Relaxed structures: InGaS3

In InGaS3, one Ga atom in 6 was replaced by Si, Zn or Ge. All runs used one cell of 30 atoms, in which the atoms and the lattice relaxed.

InGaS3 (P61), relaxed in r2SCAN+rVV10+SOC:
{"group": "P6_1", "cell": {"a": 6.706, "c": 17.926}, "sites": [["Ga", "6a", 0.0124, 0.3284, 0.6393], ["In", "6a", 0.0067, 0.3346, 0.0001], ["S", "6a", 0.0111, 0.7147, 0.0111], ["S", "6a", 0.0274, 0.6554, 0.3516], ["S", "6a", 0.0471, 0.3694, 0.1501]]}

Si substituting for Ga in InGaS3 (P61), 1 in 6, relaxed in r2SCAN:
30
Lattice="6.7626 0.0064 0.0094 -3.3759 5.8897 0.0394 0.0251 0.1378 18.0115" pbc="T T T"
In -1.101 1.997 0.028
S -2.373 4.204 0.237
S 0.984 5.763 0.392
Ga 4.396 3.958 2.548
S -0.977 2.171 2.715
In 4.513 0.038 3.016
S -1.41 5.911 3.263
S 2.315 3.722 3.382
Ga -1.196 5.795 5.567
S 4.414 0.227 5.709
In 2.238 3.934 6.033
S 0.952 1.723 6.236
S -2.024 3.853 6.369
Ga 1.256 1.824 8.524
S 2.033 3.943 8.718
In 4.511 3.947 9.025
S 2.495 0.124 9.267
S -0.927 1.737 9.344
Si -1.018 2.035 11.522
S 4.3 3.56 11.697
In -1.205 5.962 12.056
S 5.001 0.153 12.21
S 0.89 2.513 12.29
Ga 4.632 0.323 14.505
S -0.969 5.913 14.797
In 1.158 2.172 15.01
S 2.435 4.363 15.238
S 5.443 2.228 15.379
Ga 2.234 4.212 17.548
S 1.402 2.115 17.71

Si substituting for Ga in InGaS3 (P61), 1 in 6, relaxed in PBEsol:
30
Lattice="6.6828 0.0041 0.0034 -3.338 5.8161 0.0313 0.009 0.103 17.8992" pbc="T T T"
In -1.09 1.965 0.023
S -2.319 4.187 0.232
S 0.92 5.682 0.367
Ga 4.35 3.907 2.535
S -0.915 2.142 2.691
In 4.461 0.034 2.992
S 1.922 0.066 3.209
S 2.261 3.629 3.345
Ga -1.18 5.729 5.54
S 4.389 0.264 5.672
In 2.208 3.883 5.986
S 0.892 1.702 6.205
S -1.98 3.762 6.318
Ga 1.236 1.811 8.488
S 1.983 3.938 8.666
In 4.462 3.898 8.95
S 2.522 0.128 9.215
S 5.732 1.668 9.28
Si -1.031 1.98 11.448
S 4.214 3.519 11.622
In -1.202 5.869 11.954
S 4.904 0.088 12.123
S 0.894 2.458 12.199
Ga 4.548 0.265 14.425
S -1.014 5.739 14.666
In 1.122 2.09 14.917
S 2.429 4.257 15.129
S 5.331 2.2 15.262
Ga 2.196 4.112 17.439
S 1.392 1.999 17.585

Si substituting for Ga in InGaS3 (P61), 1 in 6, relaxed in r2SCAN+rVV10+SOC:
30
Lattice="6.6909 0.0042 0.0059 -3.3419 5.83 0.0328 0.0156 0.112 17.8679" pbc="T T T"
In -1.072 1.985 0.023
S -2.311 4.2 0.225
S 0.951 5.709 0.363
Ga 4.356 3.933 2.525
S -0.931 2.168 2.71
In 4.464 0.055 2.987
S 1.926 0.071 3.194
S 2.268 3.669 3.33
Ga -1.197 5.749 5.525
S 4.371 0.261 5.683
In 2.193 3.897 5.975
S 0.891 1.71 6.185
S -2.004 3.789 6.298
Ga 1.224 1.805 8.467
S 1.975 3.925 8.666
In 4.448 3.893 8.944
S 2.491 0.115 9.187
S 5.736 1.677 9.26
Si -1.028 1.974 11.428
S 4.212 3.488 11.617
In -1.206 5.86 11.952
S 4.944 0.081 12.099
S 0.885 2.473 12.172
Ga 4.582 0.269 14.391
S -0.977 5.774 14.684
In 1.153 2.108 14.881
S 2.451 4.277 15.1
S 5.372 2.195 15.235
Ga 2.222 4.143 17.405
S 1.414 2.042 17.581

Zn substituting for Ga in InGaS3 (P61), 1 in 6, relaxed in r2SCAN:
30
Lattice="6.7254 -0.0026 0.0238 -3.365 5.8646 -0.0346 0.0644 -0.0702 18.1236" pbc="T T T"
S -2.328 4.146 0.192
S 0.982 5.673 0.339
Ga 4.397 3.91 2.522
S -0.929 2.142 2.678
In 4.525 0.014 3.045
S 1.983 0.017 3.237
S 2.321 3.681 3.36
Ga -1.178 5.785 5.51
S 4.42 0.246 5.728
In 2.234 3.933 6.04
S 0.969 1.731 6.244
S -2.004 3.868 6.349
Ga 1.136 1.863 8.564
S 1.986 3.968 8.713
In 4.473 3.905 9.046
S 5.704 1.706 9.287
S 2.402 0.186 9.395
Zn -0.994 1.875 11.617
S 4.319 3.714 11.694
In -1.098 5.79 12.055
S 1.42 5.733 12.295
S 1.119 2.094 12.485
Ga 4.622 -0.033 14.614
S -0.98 5.503 14.783
In 1.22 1.842 15.095
S 2.498 4.049 15.32
S 5.447 1.889 15.473
Ga 2.29 3.928 17.618
S 1.461 1.826 17.785
In -1.017 1.861 18.109

Zn substituting for Ga in InGaS3 (P61), 1 in 6, relaxed in PBEsol:
30
Lattice="6.634 -0.0052 0.0288 -3.3216 5.7889 -0.0369 0.0773 -0.069 18.0249" pbc="T T T"
S -2.26 4.141 0.192
S 0.925 5.606 0.33
Ga 4.345 3.865 2.524
S -0.861 2.12 2.66
In 4.467 0.022 3.03
S 1.937 0.07 3.227
S 2.262 3.598 3.336
Ga -1.165 5.717 5.495
S 4.387 0.288 5.703
In 2.197 3.883 6.006
S 0.899 1.712 6.219
S -1.96 3.772 6.306
Ga 1.107 1.835 8.536
S 1.928 3.954 8.67
In 4.403 3.839 9.003
S 2.414 0.171 9.337
S 5.586 1.623 9.254
Zn -0.975 1.847 11.562
S 4.218 3.652 11.636
In -1.073 5.707 11.978
S 1.442 5.609 12.225
S 1.138 2.106 12.4
Ga 4.578 -0.038 14.545
S -0.979 5.392 14.687
In 1.223 1.82 15
S 2.535 3.994 15.24
S 5.37 1.909 15.382
Ga 2.282 3.875 17.537
S 1.488 1.759 17.686
In -0.981 1.844 18.004

Zn substituting for Ga in InGaS3 (P61), 1 in 6, relaxed in r2SCAN+rVV10+SOC:
30
Lattice="6.6592 -0.0021 0.0289 -3.3316 5.8062 -0.0367 0.0781 -0.0687 17.972" pbc="T T T"
S -2.265 4.149 0.181
S 0.959 5.633 0.318
Ga 4.362 3.894 2.511
S -0.885 2.143 2.675
In 4.478 0.04 3.021
S 1.947 0.071 3.207
S 2.279 3.639 3.317
Ga -1.182 5.743 5.472
S 4.374 0.284 5.708
In 2.191 3.903 5.992
S 0.905 1.725 6.19
S -1.989 3.807 6.28
Ga 1.101 1.836 8.505
S 1.93 3.943 8.671
In 4.407 3.846 8.982
S 5.607 1.64 9.21
S 2.394 0.164 9.299
Zn -0.976 1.839 11.523
S 4.251 3.655 11.632
In -1.07 5.71 11.946
S 1.443 5.624 12.178
S 1.143 2.087 12.358
Ga 4.612 -0.047 14.495
S -0.948 5.414 14.673
In 1.249 1.818 14.962
S 2.548 4.001 15.184
S 5.416 1.895 15.325
Ga 2.307 3.896 17.477
S 1.501 1.792 17.659
In -0.971 1.86 17.952

Ge substituting for Ga in InGaS3 (P61), 1 in 6, relaxed in r2SCAN:
30
Lattice="6.7706 0.0046 -0.0118 -3.3813 5.9222 -0.0067 -0.0311 -0.0384 18.025" pbc="T T T"
S 4.393 4.162 0.188
S 0.985 5.739 0.333
Ga 4.411 3.935 2.494
S -0.978 2.145 2.685
In 4.531 0.01 3.005
S -1.399 5.902 3.198
S 2.328 3.729 3.334
Ga -1.185 5.827 5.503
S 4.434 0.219 5.687
In 2.25 3.957 5.992
S 0.988 1.735 6.199
S -2.021 3.909 6.352
Ga 1.194 1.881 8.502
S 2.014 3.988 8.664
In -2.267 3.995 9
S -0.992 1.769 9.236
S 2.424 0.196 9.337
Ge -1.095 1.961 11.594
S 4.274 3.871 11.656
In 2.21 0.017 12.016
S 1.351 5.722 12.208
S 1.096 2.244 12.347
Ga 4.527 -0.011 14.509
S -1.098 5.651 14.694
In 1.111 1.907 15.033
S 2.37 4.115 15.228
S 5.38 1.926 15.314
Ga 2.174 3.997 17.528
S 1.33 1.899 17.715
In 5.618 1.912 18.005

Ge substituting for Ga in InGaS3 (P61), 1 in 6, relaxed in PBEsol:
30
Lattice="6.7063 0.0025 0.0056 -3.351 5.8408 -0.0095 0.0153 -0.0204 17.8494" pbc="T T T"
S -2.325 4.155 0.187
S 0.93 5.674 0.314
Ga 4.373 3.895 2.495
S -0.925 2.126 2.654
In 4.482 0.021 2.984
S 1.942 0.038 3.182
S 2.278 3.649 3.299
Ga -1.187 5.753 5.475
S 4.4 0.256 5.653
In 2.216 3.904 5.95
S 0.915 1.717 6.16
S -1.999 3.804 6.28
Ga 1.177 1.852 8.458
S 1.975 3.969 8.613
In -2.248 3.924 8.921
S 2.462 0.171 9.223
S 5.705 1.701 9.197
Ge -1.049 1.952 11.543
S 4.201 3.83 11.579
In 2.242 0.016 11.887
S 1.415 5.616 12.073
S 1.182 2.265 12.2
Ga 4.55 -0.003 14.377
S -1.041 5.541 14.55
In 1.176 1.894 14.872
S 5.383 1.963 15.138
S 2.467 4.073 15.076
Ga 2.211 3.965 17.37
S 1.391 1.855 17.542
In -1.088 1.914 17.821

Ge substituting for Ga in InGaS3 (P61), 1 in 6, relaxed in r2SCAN+rVV10+SOC:
30
Lattice="6.7446 -0.0063 0.0201 -3.3778 5.8417 -0.0193 0.0535 -0.0283 17.7787" pbc="T T T"
S -2.344 4.154 0.165
S 0.959 5.671 0.301
Ga 4.391 3.907 2.484
S -0.95 2.151 2.661
In 4.503 0.031 2.983
S 1.96 0.048 3.163
S 2.296 3.67 3.281
Ga -1.217 5.756 5.444
S 4.392 0.245 5.662
In 2.205 3.904 5.931
S 0.911 1.713 6.141
S -2.043 3.81 6.234
Ga 1.177 1.843 8.438
S 1.983 3.95 8.605
In 4.467 3.908 8.897
S 2.47 0.16 9.17
S 5.748 1.704 9.2
Ge -1.018 1.978 11.523
S 4.217 3.825 11.549
In -1.06 5.806 11.819
S 1.457 5.644 12.002
S 1.248 2.185 12.147
Ga 1.253 5.813 14.302
S -0.976 5.507 14.517
In 1.245 1.855 14.805
S 2.521 4.048 15
S 5.483 1.926 15.078
Ga 2.273 3.951 17.291
S 1.44 1.855 17.491
In -1.041 1.919 17.743
